Relaxed structures from a DFT study of these cases:
- MoO2Cl2 adsorbed on a full inhibitor layer of 1,3-dimethylimidazol-2-ylidene (bound by IMe → C5H7N2* + ½ H2; 2.6 per nm²) on bare Mo(110)
- the reaction MoO2Cl2 → MoO2Cl* + Cl* at a full inhibitor layer of 1,3-dimethylimidazol-2-ylidene (bound by IMe → C5H7N2* + ½ H2; 2.6 per nm²) on bare Mo(110)
- MoO2Cl2 adsorbed on a full inhibitor layer of 1,3-dimethylimidazol-2-ylidene (bound by IMe → C5H7N2* + ½ H2; 2.6 per nm²), less one molecule per cell, on bare Mo(110)
- the reaction MoO2Cl2 → MoO2Cl* + Cl* at a full inhibitor layer of 1,3-dimethylimidazol-2-ylidene (bound by IMe → C5H7N2* + ½ H2; 2.6 per nm²), less one molecule per cell, on bare Mo(110)

They can include metastable forms and reference structures, such as a clean host or a free molecule. Learned potentials proposed many of the starting structures, and made any amorphous part.

A slab (C15H21Mo88N6), relaxed in r2SCAN+rVV10 with the first 44 atoms held:
130
Lattice="12.9631 0 0 -6.1003 11.8623 0 0 0 25" pbc="T T F"
Mo 6.482 0 6
Mo 9.15 0.539 6
Mo 11.819 1.078 6
Mo 1.525 1.618 6
Mo 4.194 2.157 6
Mo 6.863 2.696 6
Mo 9.532 3.235 6
Mo -0.762 3.774 6
Mo 1.906 4.314 6
Mo 4.575 4.853 6
Mo 7.244 5.392 6
Mo -3.05 5.931 6
Mo -0.381 6.47 6
Mo 2.288 7.01 6
Mo 4.957 7.549 6
Mo 7.625 8.088 6
Mo -2.669 8.627 6
Mo 0 9.166 6
Mo 2.669 9.706 6
Mo 5.338 10.245 6
Mo -4.957 10.784 6
Mo -2.288 11.323 6
Mo 0 0 8.223
Mo 2.669 0.539 8.223
Mo 5.338 1.078 8.223
Mo 8.007 1.618 8.223
Mo 10.676 2.157 8.223
Mo 0.381 2.696 8.223
Mo 3.05 3.235 8.223
Mo 5.719 3.774 8.223
Mo 8.388 4.314 8.223
Mo -1.906 4.853 8.223
Mo 0.763 5.392 8.223
Mo 3.431 5.931 8.223
Mo 6.1 6.47 8.223
Mo 8.769 7.01 8.223
Mo -1.525 7.549 8.223
Mo 1.144 8.088 8.223
Mo 3.813 8.627 8.223
Mo 6.482 9.166 8.223
Mo -3.813 9.706 8.223
Mo -1.144 10.245 8.223
Mo 1.525 10.784 8.223
Mo 4.194 11.323 8.223
Mo 1.517 1.617 10.433
Mo 6.85 2.69 10.437
Mo 1.921 4.301 10.433
Mo 7.26 5.386 10.437
Mo -3.053 5.971 10.434
Mo 2.66 9.725 10.431
Mo 9.151 0.542 10.457
Mo 11.822 1.07 10.476
Mo 4.187 2.147 10.471
Mo 9.531 3.224 10.45
Mo -0.74 3.768 10.455
Mo 4.586 4.87 10.463
Mo -0.387 6.461 10.482
Mo 2.294 7.009 10.473
Mo 4.971 7.559 10.469
Mo 7.641 8.083 10.471
Mo -2.663 8.657 10.462
Mo 0.005 9.149 10.45
Mo 5.332 10.236 10.464
Mo -4.973 10.799 10.475
Mo -2.288 11.315 10.477
Mo 0.366 11.856 10.474
Mo 12.884 0.017 12.597
Mo 2.61 0.546 12.646
Mo 8.028 1.644 12.604
Mo 0.31 2.795 12.643
Mo 3.092 3.245 12.603
Mo 5.686 3.78 12.629
Mo 8.373 4.27 12.571
Mo -1.983 4.839 12.571
Mo 8.855 6.996 12.595
Mo 1.186 8.149 12.565
Mo 3.824 8.649 12.648
Mo 1.531 10.801 12.582
Mo 4.188 11.344 12.586
Mo 5.431 1.15 12.695
Mo 10.657 2.155 12.658
Mo 0.809 5.417 12.725
Mo 3.348 5.898 12.67
Mo 6.132 6.487 12.668
Mo -1.412 7.55 12.689
Mo 6.524 9.181 12.742
Mo -3.844 9.666 12.729
Mo -1.145 10.249 12.672
C 4.346 0.206 14.273
C -1.128 6.091 14.298
C 4.381 6.859 14.285
C 9.476 5.287 14.406
C 2.526 1.924 14.518
C -1.453 3.737 14.55
C 0.015 4.02 14.637
C 6.137 5.086 14.575
N 3.05 0.602 14.747
N -2.072 5.074 14.69
N 0.141 5.506 14.736
N 4.304 8.258 14.72
N -1.641 10.685 14.729
H 9.232 6.285 14.822
N 5.668 6.439 14.768
C 6.54 7.564 14.79
C 5.698 8.756 14.79
C -3.025 10.145 14.771
C -3.903 11.319 14.751
H 3.264 2.677 14.863
H 5.331 4.396 14.888
H 8.923 4.508 14.953
H 1.59 2.006 15.061
H 11.068 2.982 15.204
H 7.023 4.943 15.184
H -4.827 11.392 15.314
H 7.453 7.481 15.363
H 0.57 3.553 15.451
H -3.157 9.373 15.524
H 5.841 9.528 15.54
H 2.477 8.181 15.707
H 0.154 10.92 15.753
H 0.697 7.122 15.896
C 3.482 8.552 15.892
C -0.819 10.458 15.919
C 0.718 6.034 15.965
H -0.694 9.381 16.047
H 3.438 9.635 16.016
H 1.751 5.695 16.054
H 0.128 5.712 16.832
H 3.902 8.082 16.79
H -1.295 10.895 16.804

A slab (C15Cl2H21Mo89N6O2), relaxed in r2SCAN+rVV10 with the first 44 atoms held:
135
Lattice="12.9631 0 0 -6.1003 11.8623 0 0 0 22.5" pbc="T T F"
Mo 6.482 0 6
Mo 9.15 0.539 6
Mo 11.819 1.078 6
Mo 1.525 1.618 6
Mo 4.194 2.157 6
Mo 6.863 2.696 6
Mo 9.532 3.235 6
Mo -0.762 3.774 6
Mo 1.906 4.314 6
Mo 4.575 4.853 6
Mo 7.244 5.392 6
Mo -3.05 5.931 6
Mo -0.381 6.47 6
Mo 2.288 7.01 6
Mo 4.957 7.549 6
Mo 7.625 8.088 6
Mo -2.669 8.627 6
Mo 0 9.166 6
Mo 2.669 9.706 6
Mo 5.338 10.245 6
Mo -4.957 10.784 6
Mo -2.288 11.323 6
Mo 0 0 8.223
Mo 2.669 0.539 8.223
Mo 5.338 1.078 8.223
Mo 8.007 1.618 8.223
Mo 10.676 2.157 8.223
Mo 0.381 2.696 8.223
Mo 3.05 3.235 8.223
Mo 5.719 3.774 8.223
Mo 8.388 4.314 8.223
Mo -1.906 4.853 8.223
Mo 0.763 5.392 8.223
Mo 3.431 5.931 8.223
Mo 6.1 6.47 8.223
Mo 8.769 7.01 8.223
Mo -1.525 7.549 8.223
Mo 1.144 8.088 8.223
Mo 3.813 8.627 8.223
Mo 6.482 9.166 8.223
Mo -3.813 9.706 8.223
Mo -1.144 10.245 8.223
Mo 1.525 10.784 8.223
Mo 4.194 11.323 8.223
Mo 1.501 1.601 10.436
Mo 6.823 2.723 10.391
Mo 9.538 3.23 10.45
Mo -0.745 3.771 10.439
Mo 1.919 4.29 10.433
Mo 7.263 5.385 10.427
Mo -3.05 5.973 10.433
Mo -2.651 8.656 10.448
Mo 0.02 9.157 10.446
Mo 6.472 0.013 10.489
Mo 9.152 0.512 10.456
Mo 11.799 1.057 10.495
Mo 4.171 2.135 10.471
Mo 4.572 4.87 10.463
Mo -0.384 6.458 10.472
Mo 2.294 7.003 10.459
Mo 4.966 7.561 10.458
Mo 7.65 8.083 10.469
Mo 2.681 9.744 10.471
Mo 5.345 10.245 10.494
Mo -4.963 10.793 10.462
Mo -2.285 11.316 10.475
Mo 12.892 0.044 12.641
Mo 7.964 1.747 12.556
Mo 10.664 2.198 12.627
Mo 0.304 2.815 12.624
Mo 3.095 3.206 12.615
Mo 5.668 3.767 12.581
Mo 8.38 4.339 12.596
Mo -1.977 4.845 12.576
Mo 6.144 6.479 12.633
Mo 8.857 7.014 12.595
Mo 1.202 8.117 12.557
Mo 3.857 8.588 12.616
Mo 2.615 0.525 12.658
Mo 5.432 1.109 12.719
Mo 0.821 5.412 12.708
Mo 3.359 5.87 12.667
Mo -1.414 7.541 12.679
Mo 6.542 9.159 12.699
Mo -3.83 9.652 12.713
Mo -1.129 10.239 12.654
Mo 1.553 10.704 12.708
Mo 4.143 11.379 12.791
C 4.355 0.098 14.261
C -1.093 6.099 14.295
C 4.427 6.82 14.259
C 6.21 5.049 14.511
C 9.522 5.23 14.482
O 2.623 11.078 14.452
C 2.597 1.871 14.559
C -1.368 3.756 14.571
C 0.086 4.056 14.633
N -2.009 5.062 14.688
N 0.194 5.537 14.723
N 5.724 6.392 14.731
N 4.356 8.212 14.707
N -1.659 10.572 14.718
Cl 11.772 0.115 14.836
N 3.08 0.529 14.754
H 5.415 4.338 14.81
C 6.59 7.518 14.757
C 5.749 8.704 14.757
C -3.055 10.083 14.782
C -3.889 11.274 14.799
Mo 8.276 1.019 14.892
H 3.36 2.588 14.914
H 9.269 6.215 14.91
H 1.665 1.966 15.108
H 9.033 4.427 15.051
H 7.09 4.893 15.128
H 11.143 2.98 15.189
H 7.512 7.436 15.316
H -4.819 11.371 15.341
H 0.673 3.585 15.419
H -3.204 9.301 15.521
H 5.908 9.501 15.475
O 9.525 1.932 15.626
H 2.546 8.159 15.73
H 0.175 10.605 15.734
C 0.772 6.08 15.946
H 0.742 7.166 15.869
C 3.565 8.489 15.909
C -0.845 10.267 15.901
H 1.807 5.749 16.031
H -0.848 9.182 16.022
H 3.561 9.564 16.076
Cl 6.465 1.602 16.248
H 0.189 5.758 16.817
H 3.99 7.964 16.772
H -1.256 10.756 16.789
